Relaxed crystal structures

Y3GeN2 (C2/m), relaxed in r2SCAN:
{"group": "C2/m", "cell": {"a": 20.063, "b": 3.475, "c": 6.136, "beta": 95.13}, "sites": [["Ge", "4i", 0.0012, 0, 0.2051], ["Y", "4i", 0.6112, 0, 0.0362], ["Y", "4i", 0.1152, 0, 0.5394], ["Y", "4i", 0.2493, 0, 0.2454], ["N", "4i", 0.676, 0, 0.397], ["N", "4i", 0.1799, 0, 0.8948]]}

Mg2GeSiN4 (Pmn21), relaxed in r2SCAN:
{"group": "Pmn2_1", "cell": {"a": 6.139, "b": 5.699, "c": 5.083}, "sites": [["Mg", "4b", 0.2497, 0.1687, 0], ["Ge", "2a", 0, 0.3494, 0.4905], ["Si", "2a", 0, 0.6572, 0.9902], ["N", "2a", 0, 0.3769, 0.1254], ["N", "2a", 0, 0.6402, 0.649], ["N", "4b", 0.239, 0.8124, 0.0865]]}

Mg2GeSiN4 (Pc), relaxed in r2SCAN:
{"group": "Pn", "cell": {"a": 5.08, "b": 5.385, "c": 6.523, "beta": 90.15}, "sites": [["Mg", "2a", 0.992, 0.8387, 0.623], ["Mg", "2a", 0.493, 0.6689, 0.3768], ["Si", "2a", 0.0026, 0.8214, 0.1247], ["Ge", "2a", 0.5017, 0.6775, 0.8733], ["N", "2a", 0.3448, 0.8045, 0.1056], ["N", "2a", 0.4056, 0.8661, 0.6437], ["N", "2a", 0.8671, 0.6954, 0.9027], ["N", "2a", 0.9057, 0.6568, 0.3451]]}

ZnGeN2 (Pna21), relaxed in r2SCANh:
{"group": "Pna2_1", "cell": {"a": 5.435, "b": 6.415, "c": 5.173}, "sites": [["Zn", "4a", 0.0837, 0.1245, 0], ["Ge", "4a", 0.0765, 0.6255, 0.001], ["N", "4a", 0.0656, 0.6096, 0.3595], ["N", "4a", 0.0983, 0.1409, 0.3938]]}

CdIn2GeN4 (I-42m), relaxed in r2SCANh:
{"group": "I-42m", "cell": {"a": 4.955, "c": 9.24}, "sites": [["Cd", "2a", 0, 0, 0], ["In", "4d", 0, 0.5, 0.25], ["Ge", "2b", 0, 0, 0.5], ["N", "8i", 0.2157, 0.2157, 0.382]]}
